Relaxed structures from a DFT study of an O vacancy near the interface of SiO2 on the polar faces of 4H-SiC

They can include metastable forms and reference structures, such as a clean host or a free molecule. Learned potentials proposed many of the starting structures, and made any amorphous part.

A reaction's end (C91H10O62Si120), relaxed in r2SCAN:
283
Lattice="11.0972 0 0 -0.4268 11.089 0 -0.8096 0.6209 25.9901" pbc="T T T"
C 4.029 4.644 0.455
C 0.841 5.327 0.531
C 3.177 7.648 0.603
C 7.964 1.05 0.731
C 4.928 1.645 0.65
C 6.161 6.869 0.71
C 8.28 9.036 0.716
C 10.854 0.111 0.783
C 1.874 2.374 0.81
C 7.019 3.897 0.776
C 0.183 8.291 0.818
C 5.307 9.825 0.791
C 2.317 10.581 0.771
C 9.995 3.031 0.853
C 9.165 6.075 0.863
Si 2.672 5.861 1.055
Si 3.617 2.905 1.233
Si 6.595 2.181 1.345
Si 0.585 3.62 1.339
Si 5.715 5.137 1.28
Si 4.878 8.09 1.338
Si 1.898 8.832 1.337
Si 7.036 10.329 1.275
Si 1.454 0.663 1.419
Si 8.717 4.319 1.418
Si -0.237 6.583 1.447
Si 7.849 7.33 1.369
Si 9.984 9.501 1.396
Si 4.036 11.053 1.37
Si 9.623 1.352 1.524
C 2.725 5.85 3.069
C 6.591 2.155 3.234
C 3.616 2.909 3.161
C 0.612 3.635 3.235
C 5.714 5.115 3.184
C 7.868 7.326 3.247
C 4.872 8.079 3.217
C 1.902 8.813 3.229
C 7.032 10.318 3.198
C 4.032 11.045 3.246
C 1.462 0.67 3.285
C 8.721 4.359 3.282
C -0.226 6.58 3.297
C 9.996 9.524 3.273
C 9.594 1.385 3.351
Si 5.303 3.393 3.84
Si 2.331 4.142 3.802
Si 4.427 6.343 3.797
Si 1.492 7.077 3.841
Si 6.585 8.577 3.842
Si 6.168 0.435 3.865
Si 3.181 1.188 3.861
Si 0.205 1.913 3.914
Si 8.29 2.635 3.901
Si 10.438 4.853 3.894
Si 7.424 5.6 3.858
Si 9.576 7.808 3.897
Si 3.601 9.314 3.866
Si 0.615 10.028 3.892
Si 8.722 10.751 3.914
C 5.308 3.385 5.742
C 2.337 4.134 5.723
C 7.432 5.601 5.749
C 4.442 6.346 5.713
C 1.49 7.079 5.743
C 6.583 8.571 5.741
C 6.166 0.422 5.758
C 3.181 1.18 5.762
C 0.197 1.909 5.792
C 8.29 2.635 5.778
C 10.436 4.854 5.772
C 9.579 7.811 5.777
C 3.602 9.31 5.76
C 0.617 10.032 5.783
C 8.72 10.757 5.791
Si 1.476 0.676 6.404
Si 9.575 1.401 6.39
Si 6.579 2.143 6.382
Si 3.607 2.901 6.383
Si 0.636 3.637 6.381
Si 8.72 4.366 6.376
Si 5.719 5.117 6.358
Si 2.756 5.849 6.378
Si -0.22 6.583 6.373
Si 7.858 7.332 6.368
Si 4.877 8.069 6.368
Si 1.903 8.801 6.392
Si 10.006 9.534 6.408
Si 7.009 10.282 6.403
Si 4.032 11.032 6.393
C 5.72 5.118 8.244
C 7.857 7.338 8.243
C 1.474 0.677 8.294
C 9.574 1.397 8.263
C 6.576 2.133 8.265
C 3.608 2.892 8.285
C 0.641 3.635 8.261
C 8.726 4.364 8.253
C 2.755 5.847 8.279
C -0.216 6.588 8.251
C 4.881 8.068 8.265
C 1.903 8.802 8.283
C 10.007 9.54 8.291
C 7.009 10.285 8.293
C 4.03 11.026 8.29
Si 6.987 3.865 8.842
Si 9.158 6.12 8.833
Si 7.87 0.924 8.921
Si 4.878 1.658 8.942
Si 1.906 2.407 8.927
Si 10.035 3.113 8.855
Si 4.029 4.614 8.92
Si 1.049 5.352 8.914
Si 6.159 6.837 8.893
Si 3.184 7.571 8.919
Si 0.194 8.306 8.908
Si 8.292 9.051 8.911
Si 5.303 9.789 8.926
Si 2.327 10.529 8.919
Si -0.668 11.272 8.915
C 10.047 3.1 10.717
C 6.981 3.854 10.694
C 9.158 6.124 10.683
C 7.875 0.928 10.832
C 1.904 2.413 10.835
C 4.034 4.614 10.828
C 1.048 5.348 10.825
C 6.162 6.835 10.791
C 3.189 7.574 10.825
C 0.19 8.3 10.799
C 8.292 9.049 10.805
C 5.305 9.789 10.831
C 2.322 10.529 10.809
C -0.672 11.279 10.808
C 4.876 1.655 10.871
Si 8.728 4.359 11.112
Si 1.469 0.68 11.419
Si 5.767 5.097 11.397
Si -0.261 6.566 11.407
Si 7.878 7.304 11.399
Si 1.893 8.804 11.427
Si 10.01 9.547 11.408
Si 7.017 10.283 11.448
Si 9.583 1.431 11.462
Si 6.602 2.169 11.458
Si 3.598 2.904 11.504
Si 0.599 3.626 11.462
Si 2.761 5.85 11.457
Si 4.897 8.065 11.471
Si 4.017 11.003 11.486
C 8.735 4.342 12.837
C 1.473 0.68 13.278
C 5.811 5.083 13.279
C -0.289 6.537 13.309
C 7.897 7.274 13.297
C 1.876 8.8 13.303
C 10.013 9.561 13.278
C 7.019 10.282 13.336
C 9.581 1.456 13.443
C 6.616 2.179 13.392
C 0.561 3.627 13.415
C 2.781 5.864 13.36
C 4.915 8.059 13.415
C 4.016 10.985 13.409
C 3.58 2.921 13.466
Si 7.633 5.441 13.812
Si 8.352 2.882 13.895
Si 10.192 4.796 13.864
Si 4.55 6.303 13.929
Si 1.418 7.075 13.904
Si 9.592 7.818 13.862
Si 0.614 10.047 13.898
Si 8.726 10.781 13.943
Si 6.167 0.429 13.968
Si 3.159 1.149 13.977
Si 0.223 1.876 14.007
Si 5.343 3.415 13.971
Si 2.247 4.197 14.033
Si 6.659 8.53 13.976
Si 3.553 9.221 14.043
C 8.715 4.41 15.162
H 1.258 7.149 15.351
O 9.535 7.951 15.495
O 0.667 10.21 15.547
O 6.064 0.422 15.584
O 2.952 1.026 15.611
O 5.503 3.626 15.605
O 2.003 4.484 15.645
O 4.786 6.17 15.56
O 6.985 8.568 15.611
O 8.73 10.524 15.577
O 0.427 1.659 15.67
O 3.325 8.953 15.664
Si 8.484 9.013 16.146
Si 1.526 0.541 16.24
H 8.696 4.45 16.248
Si 5.182 4.92 16.527
Si 6.23 0.728 17.145
H 10.399 1.735 17.098
Si 2.396 5.141 17.076
O 2.433 6.756 17.094
Si 3.078 8.248 17.12
O 7.45 1.767 17.323
O 3.874 4.585 17.416
O 4.89 1.432 17.738
O 6.276 5.286 17.654
O 8.754 8.963 17.715
O 4.541 8.168 17.792
O 1.205 11.485 17.844
O 6.092 10.388 17.865
O 10.014 1.505 17.956
O 2.095 9.1 18.086
O 1.468 4.559 18.262
Si 8.609 2.135 18.389
O 8.722 3.759 18.504
Si 5.581 9.055 18.639
O 8.945 6.473 18.682
Si 8.391 7.978 18.94
Si 1.478 10.315 18.963
Si 4.558 2.205 19.125
O 6.779 8.053 19.052
O 2.989 2.572 19.216
Si 5.881 5.037 19.248
O 5.479 3.482 19.394
Si 8.7 5.066 19.463
Si 1.881 3.681 19.571
H 4.839 5.936 19.73
O 0.081 9.986 19.703
O 8.173 1.443 19.79
O 4.855 9.554 19.979
O 0.529 2.973 20.114
O 7.231 5.216 20.128
O 2.512 10.671 20.182
O 4.97 1.17 20.288
O 9.047 8.564 20.283
O 9.806 4.858 20.615
O 2.476 4.667 20.745
Si 4.069 10.77 20.672
Si 10.088 9.657 20.852
Si -0.491 3.589 21.227
Si 8.687 1.159 21.291
O 9.252 10.959 21.334
O 9.568 2.463 21.72
O 1.093 6.721 21.678
Si 1.722 5.267 22.049
O -0.279 8.962 22.128
O 7.366 0.952 22.231
O 4.544 10.675 22.219
O 0.501 4.216 22.355
Si 0.338 7.634 22.784
Si 5.64 11.518 23.082
O 2.633 5.517 23.37
O -0.753 6.715 23.544
O 5.217 1.534 23.873
O 1.388 7.969 23.953
O 4.174 3.711 24.213
O 9.817 2.023 24.34
H 0.683 4.107 24.275
O 9.233 4.502 24.297
O 5.097 6.026 24.302
O 6.769 8.219 24.314
O 4.068 8.301 24.283
O 6.188 10.624 24.298
O 0.025 11.215 24.349
O 2.595 1.657 24.385
O 2.479 10.217 24.362
O 8.74 10.371 24.35
Si 3.706 5.189 24.552
Si 4.08 2.222 24.76
H 0.938 4.534 24.821
Si 5.386 7.53 24.838
Si 2.572 8.659 24.769
Si 9.924 5.907 24.868
Si 7.351 9.667 24.854
Si 1.517 11.366 24.924
Si 9.66 11.614 24.911
Si 8.89 3.124 25.108
O 7.501 2.152 25.324
O 8.616 6.736 25.421
H 1.011 2.915 25.715
H 6.265 4.5 25.672
H -0.655 8.862 25.713
H 4.479 10.469 25.689

A reaction's end (C91H10O62Si120), relaxed in r2SCAN:
283
Lattice="11.0972 0 0 -0.4268 11.089 0 -0.8096 0.6209 25.9901" pbc="T T T"
C 4.056 4.643 0.534
C 4.925 1.632 0.644
C 10.834 0.13 0.745
C 1.881 2.393 0.731
C 9.984 3.069 0.714
C 6.146 6.863 0.701
C 3.156 7.622 0.653
C 8.264 9.033 0.695
C 2.303 10.561 0.743
C 7.932 1.027 0.763
C 7.02 3.889 0.784
C 1.059 5.371 0.819
C 9.202 6.052 0.784
C 0.173 8.303 0.802
C 5.289 9.814 0.78
Si 3.62 2.902 1.234
Si 0.601 3.622 1.306
Si 5.734 5.131 1.307
Si 2.781 5.87 1.268
Si 7.859 7.316 1.326
Si 4.868 8.087 1.336
Si 7.017 10.317 1.282
Si 1.447 0.673 1.36
Si 6.58 2.176 1.363
Si 8.73 4.321 1.376
Si -0.207 6.589 1.428
Si 1.883 8.826 1.35
Si 9.973 9.513 1.366
Si 4.02 11.043 1.355
Si 9.623 1.383 1.472
C 1.464 0.68 3.244
C 6.585 2.159 3.244
C 3.616 2.904 3.161
C 0.614 3.628 3.215
C 5.731 5.119 3.206
C 2.783 5.861 3.185
C 7.88 7.321 3.218
C 4.88 8.079 3.222
C 1.901 8.816 3.236
C 9.995 9.535 3.25
C 7.029 10.316 3.194
C 4.028 11.041 3.236
C 9.598 1.405 3.311
C 8.735 4.363 3.252
C -0.224 6.589 3.287
Si 5.305 3.396 3.848
Si 2.337 4.135 3.818
Si 6.595 8.575 3.833
Si 6.164 0.434 3.861
Si 3.179 1.185 3.851
Si 0.208 1.916 3.896
Si 8.295 2.643 3.884
Si 10.446 4.856 3.876
Si 7.443 5.6 3.851
Si 4.465 6.353 3.854
Si 1.497 7.082 3.862
Si 9.582 7.815 3.882
Si 3.605 9.313 3.867
Si 0.614 10.039 3.874
Si 8.725 10.765 3.888
C 5.31 3.389 5.748
C 2.34 4.131 5.733
C 7.445 5.603 5.745
C 4.463 6.353 5.749
C 6.593 8.571 5.735
C 6.167 0.423 5.754
C 3.182 1.179 5.756
C 0.2 1.91 5.779
C 8.296 2.64 5.766
C 10.444 4.857 5.761
C 1.493 7.083 5.755
C 9.584 7.818 5.767
C 3.608 9.31 5.762
C 0.62 10.04 5.771
C 8.724 10.767 5.771
Si 1.479 0.68 6.398
Si 9.58 1.406 6.381
Si 6.585 2.145 6.378
Si 3.61 2.9 6.387
Si 0.638 3.637 6.379
Si 8.73 4.369 6.371
Si 5.735 5.118 6.37
Si 2.764 5.851 6.385
Si -0.218 6.587 6.371
Si 7.867 7.335 6.364
Si 4.888 8.077 6.379
Si 1.906 8.808 6.392
Si 10.009 9.542 6.396
Si 7.016 10.286 6.393
Si 4.035 11.034 6.391
C -0.213 6.59 8.249
C 7.863 7.34 8.242
C 1.478 0.68 8.29
C 9.579 1.401 8.256
C 6.583 2.135 8.262
C 3.613 2.894 8.288
C 0.644 3.636 8.26
C 8.733 4.365 8.25
C 5.73 5.118 8.252
C 2.76 5.849 8.284
C 4.889 8.074 8.273
C 1.907 8.807 8.283
C 10.011 9.544 8.282
C 7.016 10.288 8.287
C 4.035 11.03 8.289
Si 6.995 3.865 8.844
Si 9.163 6.121 8.833
Si 7.876 0.926 8.917
Si 4.883 1.661 8.942
Si 1.91 2.41 8.928
Si 10.04 3.115 8.855
Si 4.035 4.616 8.923
Si 1.053 5.354 8.914
Si 6.166 6.84 8.896
Si 3.189 7.575 8.921
Si 0.198 8.309 8.905
Si 8.298 9.054 8.907
Si 5.31 9.794 8.927
Si 2.331 10.532 8.919
Si -0.664 11.275 8.91
C 10.052 3.102 10.718
C 6.987 3.854 10.696
C 9.162 6.125 10.683
C 7.88 0.929 10.831
C 1.908 2.416 10.836
C 4.039 4.616 10.832
C 1.052 5.35 10.826
C 6.167 6.837 10.793
C 3.193 7.575 10.828
C 0.194 8.302 10.797
C 8.297 9.052 10.803
C 5.311 9.792 10.832
C 2.327 10.532 10.808
C -0.667 11.281 10.804
C 4.881 1.658 10.873
Si 8.733 4.361 11.114
Si 1.472 0.682 11.418
Si 5.772 5.099 11.4
Si -0.257 6.568 11.406
Si 7.883 7.306 11.399
Si 1.897 8.806 11.427
Si 10.014 9.55 11.405
Si 7.022 10.286 11.448
Si 9.588 1.432 11.461
Si 6.607 2.17 11.459
Si 3.602 2.907 11.507
Si 0.604 3.628 11.465
Si 2.765 5.85 11.464
Si 4.902 8.067 11.472
Si 4.021 11.005 11.485
C 8.74 4.343 12.839
C 1.477 0.682 13.277
C 5.816 5.085 13.281
C -0.284 6.539 13.31
C 7.902 7.276 13.296
C 1.879 8.802 13.304
C 10.017 9.564 13.277
C 7.022 10.284 13.338
C 9.585 1.457 13.443
C 6.62 2.179 13.395
C 0.566 3.631 13.422
C 2.784 5.864 13.372
C 4.92 8.06 13.416
C 4.018 10.985 13.407
C 3.584 2.924 13.472
Si 7.637 5.443 13.813
Si 8.356 2.884 13.897
Si 10.196 4.798 13.866
Si 4.556 6.303 13.936
Si 1.421 7.078 13.909
Si 9.597 7.82 13.861
Si 0.618 10.05 13.898
Si 8.73 10.782 13.944
Si 6.168 0.429 13.971
Si 3.164 1.151 13.974
Si 0.226 1.879 14.006
Si 5.349 3.416 13.974
Si 6.663 8.531 13.976
Si 3.558 9.221 14.043
Si 2.249 4.199 14.054
C 8.719 4.413 15.164
H 1.259 7.153 15.356
O 9.541 7.951 15.493
O 0.671 10.214 15.546
O 6.045 0.416 15.586
O 2.958 1.029 15.608
O 5.513 3.626 15.608
O 4.796 6.168 15.567
O 6.99 8.567 15.611
O 8.734 10.524 15.579
O 0.43 1.663 15.67
O 2.001 4.478 15.674
O 3.333 8.947 15.663
Si 8.488 9.011 16.146
Si 1.532 0.546 16.236
H 8.699 4.453 16.25
Si 5.193 4.917 16.533
Si 6.22 0.729 17.146
H 10.402 1.734 17.105
Si 2.408 5.133 17.108
O 2.446 6.749 17.101
Si 3.084 8.244 17.119
O 7.446 1.769 17.297
O 3.889 4.573 17.425
O 6.285 5.284 17.663
O 8.759 8.952 17.714
O 4.887 1.434 17.755
O 4.544 8.17 17.798
O 1.217 11.499 17.839
O 6.089 10.39 17.869
O 10.008 1.501 17.958
O 2.091 9.101 18.072
O 1.512 4.584 18.34
Si 8.596 2.126 18.376
O 8.716 3.747 18.513
Si 5.586 9.055 18.644
O 8.955 6.457 18.682
Si 8.399 7.963 18.938
Si 1.477 10.318 18.948
O 6.786 8.052 19.054
Si 4.574 2.203 19.151
O 3.017 2.604 19.286
Si 5.896 5.028 19.258
O 5.519 3.466 19.406
Si 8.71 5.054 19.472
Si 1.898 3.696 19.654
H 4.841 5.911 19.742
O 0.073 9.996 19.672
O 8.134 1.412 19.758
O 4.862 9.547 19.989
O 7.243 5.222 20.139
O 0.546 2.961 20.164
O 2.509 10.666 20.168
O 4.979 1.153 20.304
O 9.071 8.537 20.278
O 9.816 4.833 20.624
Si 4.058 10.755 20.675
Si 10.092 9.658 20.828
O 2.427 4.644 20.894
Si 8.652 1.127 21.257
Si -0.509 3.55 21.253
O 9.229 10.943 21.3
O 9.525 2.431 21.683
O 0.99 6.653 21.789
O -0.244 9.001 22.106
O 7.34 0.906 22.2
Si 1.623 5.211 22.191
O 4.497 10.655 22.232
O 0.404 4.146 22.473
Si 0.1 7.581 22.776
O 9.806 6.778 23.11
Si 5.607 11.518 23.059
O 2.465 5.476 23.554
O 5.222 1.593 23.798
O 8.362 4.396 23.999
O 1.027 7.79 24.118
O 4.07 3.696 24.241
Si 9.347 5.71 24.25
O 2.654 1.523 24.347
O 9.643 2.053 24.285
O 5.043 5.988 24.309
O 3.866 8.154 24.284
O 6.652 8.233 24.297
O 2.239 10.029 24.299
O 8.683 10.388 24.327
O 6.13 10.642 24.3
O -0.038 11.33 24.311
H -0.518 5.032 24.626
Si 3.649 5.172 24.634
Si 4.079 2.192 24.747
Si 5.276 7.512 24.826
Si 2.354 8.494 24.784
Si 7.294 9.673 24.835
Si 1.463 11.3 24.888
Si 9.586 11.665 24.87
Si 8.63 3.114 24.998
O 7.34 2.103 25.347
O 8.641 6.704 25.335
H 1.021 2.999 25.622
H 6.227 4.501 25.679
H 0.277 6.074 25.725
H -0.654 8.872 25.697
H 4.449 10.437 25.676

A reaction's end (C91H10O62Si120), relaxed in HSE06:
283
Lattice="11.0972 0 0 -0.4268 11.089 0 -0.8096 0.6209 25.9901" pbc="T T T"
C 4.027 4.645 0.471
C 0.839 5.329 0.554
C 3.172 7.649 0.618
C 7.966 1.059 0.746
C 4.932 1.646 0.667
C 6.157 6.872 0.729
C 8.276 9.043 0.733
C 10.854 0.117 0.806
C 1.876 2.38 0.823
C 7.018 3.901 0.795
C 0.182 8.295 0.837
C 5.308 9.829 0.805
C 2.317 10.585 0.79
C 9.995 3.035 0.879
C 9.167 6.08 0.871
Si 2.671 5.862 1.075
Si 3.62 2.907 1.248
Si 5.713 5.139 1.296
Si 7.036 10.337 1.293
Si 1.454 0.669 1.435
Si 6.596 2.185 1.366
Si 0.586 3.622 1.359
Si 8.717 4.325 1.435
Si 7.848 7.334 1.381
Si 4.876 8.093 1.352
Si 1.897 8.835 1.354
Si 9.982 9.505 1.412
Si 4.037 11.056 1.386
Si 9.623 1.355 1.547
Si -0.238 6.587 1.466
C 2.725 5.852 3.078
C 3.617 2.911 3.173
C 5.713 5.118 3.197
C 4.871 8.082 3.229
C 1.903 8.816 3.242
C 7.031 10.322 3.211
C 1.463 0.673 3.298
C 6.59 2.158 3.251
C 0.613 3.637 3.251
C 8.721 4.362 3.297
C -0.226 6.582 3.313
C 7.868 7.328 3.258
C 9.995 9.527 3.287
C 4.033 11.047 3.26
C 9.594 1.387 3.371
Si 2.332 4.144 3.813
Si 4.426 6.346 3.807
Si 6.168 0.437 3.877
Si 3.182 1.191 3.872
Si 0.206 1.915 3.927
Si 8.29 2.638 3.913
Si 5.303 3.395 3.852
Si 10.437 4.855 3.905
Si 7.423 5.603 3.868
Si 1.493 7.079 3.852
Si 9.575 7.81 3.907
Si 6.584 8.58 3.851
Si 3.601 9.317 3.876
Si 0.614 10.03 3.902
Si 8.721 10.752 3.927
C 5.308 3.387 5.75
C 2.338 4.135 5.729
C 4.441 6.348 5.719
C 1.492 7.08 5.749
C 6.583 8.573 5.746
C 6.166 0.423 5.765
C 3.181 1.181 5.77
C 0.198 1.91 5.801
C 8.29 2.636 5.787
C 10.437 4.855 5.78
C 7.432 5.603 5.756
C 9.579 7.812 5.785
C 3.602 9.312 5.767
C 0.617 10.034 5.79
C 8.719 10.757 5.8
Si 1.478 0.677 6.408
Si 9.575 1.402 6.394
Si 6.579 2.144 6.387
Si 3.607 2.902 6.389
Si 0.637 3.638 6.385
Si 8.72 4.368 6.38
Si 5.719 5.119 6.361
Si 2.757 5.85 6.383
Si -0.219 6.584 6.376
Si 7.857 7.334 6.37
Si 4.877 8.071 6.371
Si 1.904 8.803 6.396
Si 10.006 9.535 6.413
Si 7.009 10.283 6.408
Si 4.033 11.033 6.398
C 5.72 5.119 8.244
C -0.214 6.588 8.25
C 7.857 7.339 8.243
C 1.475 0.677 8.296
C 9.574 1.396 8.263
C 6.576 2.132 8.266
C 3.609 2.892 8.287
C 0.643 3.635 8.261
C 8.727 4.364 8.255
C 2.756 5.847 8.28
C 4.882 8.069 8.266
C 1.904 8.802 8.284
C 10.008 9.54 8.292
C 7.009 10.285 8.295
C 4.03 11.027 8.291
Si 6.987 3.865 8.837
Si 9.16 6.121 8.827
Si 7.871 0.924 8.921
Si 4.878 1.657 8.943
Si 1.907 2.407 8.927
Si 10.037 3.111 8.851
Si 4.029 4.614 8.919
Si 1.05 5.352 8.913
Si 6.159 6.837 8.89
Si 3.186 7.571 8.917
Si 0.196 8.306 8.906
Si 8.293 9.051 8.909
Si 5.304 9.789 8.925
Si 2.328 10.528 8.919
Si -0.667 11.272 8.914
C 10.05 3.096 10.709
C 6.98 3.852 10.685
C 9.16 6.125 10.673
C 7.876 0.927 10.828
C 1.905 2.413 10.831
C 4.035 4.612 10.822
C 1.049 5.345 10.819
C 6.162 6.834 10.785
C 3.191 7.572 10.82
C 0.192 8.298 10.794
C 8.293 9.048 10.8
C 5.305 9.788 10.827
C 2.324 10.528 10.805
C -0.671 11.278 10.803
C 4.877 1.653 10.868
Si 8.729 4.358 11.091
Si 1.469 0.679 11.41
Si 5.768 5.096 11.387
Si 2.763 5.848 11.449
Si -0.26 6.563 11.397
Si 7.879 7.301 11.388
Si 1.895 8.802 11.419
Si 10.011 9.545 11.397
Si 7.018 10.283 11.44
Si 9.585 1.429 11.456
Si 6.603 2.168 11.45
Si 3.599 2.903 11.499
Si 0.6 3.623 11.455
Si 4.898 8.064 11.464
Si 4.018 11.002 11.482
C 8.737 4.338 12.813
C 1.474 0.677 13.267
C 5.816 5.082 13.265
C 2.784 5.861 13.348
C -0.287 6.531 13.295
C 7.899 7.268 13.281
C 1.877 8.797 13.292
C 10.014 9.557 13.264
C 7.019 10.279 13.326
C 9.581 1.453 13.432
C 6.619 2.179 13.38
C 0.561 3.624 13.405
C 4.917 8.057 13.404
C 4.017 10.982 13.404
C 3.581 2.92 13.458
Si 10.192 4.791 13.841
Si 7.637 5.436 13.789
Si 9.594 7.813 13.843
Si 8.354 2.882 13.872
Si 4.554 6.299 13.914
Si 1.42 7.07 13.888
Si 0.615 10.044 13.883
Si 8.727 10.774 13.929
Si 6.17 0.429 13.96
Si 3.157 1.146 13.966
Si 0.223 1.872 13.995
Si 5.346 3.415 13.957
Si 2.247 4.196 14.022
Si 6.663 8.526 13.958
Si 3.554 9.216 14.034
C 8.718 4.406 15.13
H 1.26 7.141 15.335
O 4.793 6.165 15.543
O 9.539 7.94 15.473
O 0.665 10.207 15.527
O 6.075 0.433 15.575
O 2.944 1.021 15.597
O 5.508 3.63 15.586
O 1.999 4.488 15.631
O 6.992 8.557 15.588
O 8.734 10.508 15.559
O 0.424 1.651 15.655
O 3.325 8.946 15.653
Si 8.487 8.997 16.123
Si 1.521 0.533 16.223
H 8.701 4.446 16.215
Si 5.183 4.918 16.51
Si 6.227 0.73 17.138
H 10.395 1.749 17.081
Si 2.397 5.143 17.06
O 2.435 6.755 17.072
Si 3.073 8.247 17.109
O 7.452 1.756 17.334
O 3.873 4.584 17.393
O 6.268 5.277 17.644
O 4.891 1.44 17.726
O 8.751 8.935 17.691
O 4.528 8.18 17.796
O 1.2 11.466 17.826
O 10.018 1.523 17.94
O 6.073 10.388 17.855
O 2.079 9.087 18.072
O 1.48 4.573 18.258
Si 8.613 2.133 18.389
O 8.712 3.756 18.505
Si 5.576 9.059 18.637
O 8.938 6.463 18.696
Si 8.386 7.972 18.93
O 6.776 8.058 19.04
Si 1.475 10.304 18.951
Si 4.548 2.206 19.112
O 2.981 2.577 19.204
Si 5.868 5.032 19.236
O 5.462 3.482 19.389
Si 8.685 5.056 19.47
Si 1.883 3.691 19.564
H 4.828 5.936 19.714
O 0.089 9.981 19.71
O 8.199 1.436 19.791
O 4.868 9.557 19.985
O 0.527 2.989 20.098
O 7.213 5.208 20.121
O 2.519 10.656 20.161
O 4.956 1.169 20.271
O 9.046 8.567 20.262
O 9.78 4.834 20.629
O 2.477 4.662 20.749
Si 4.069 10.77 20.664
Si 10.091 9.641 20.85
Si -0.489 3.576 21.224
Si 8.699 1.144 21.292
O 9.253 10.938 21.339
O 9.593 2.435 21.725
O 1.096 6.699 21.698
Si 1.726 5.246 22.06
O -0.287 8.929 22.121
O 7.371 0.949 22.223
O 4.543 10.692 22.211
O 0.506 4.195 22.352
Si 0.342 7.617 22.797
Si 5.645 11.522 23.076
O 2.628 5.481 23.387
O -0.737 6.702 23.576
O 5.226 1.534 23.879
O 1.4 7.97 23.951
O 4.198 3.712 24.242
H 0.619 4.132 24.275
O 9.212 4.507 24.333
O 5.084 6.037 24.319
O 6.766 8.223 24.343
O 4.066 8.314 24.308
O 6.195 10.625 24.288
O 2.61 1.657 24.405
O 9.798 2.026 24.364
O 2.464 10.219 24.382
O 8.743 10.375 24.381
O 0.024 11.24 24.373
Si 3.707 5.182 24.571
Si 4.094 2.22 24.775
H 0.87 4.547 24.836
Si 2.568 8.663 24.785
Si 9.927 5.901 24.898
Si 5.379 7.536 24.859
Si 7.349 9.674 24.869
Si 1.517 11.376 24.944
Si 9.657 11.623 24.936
Si 8.882 3.125 25.139
O 7.496 2.158 25.365
O 8.629 6.743 25.447
H 1.014 2.928 25.727
H 6.261 4.503 25.692
H -0.658 8.868 25.733
H 4.482 10.471 25.704
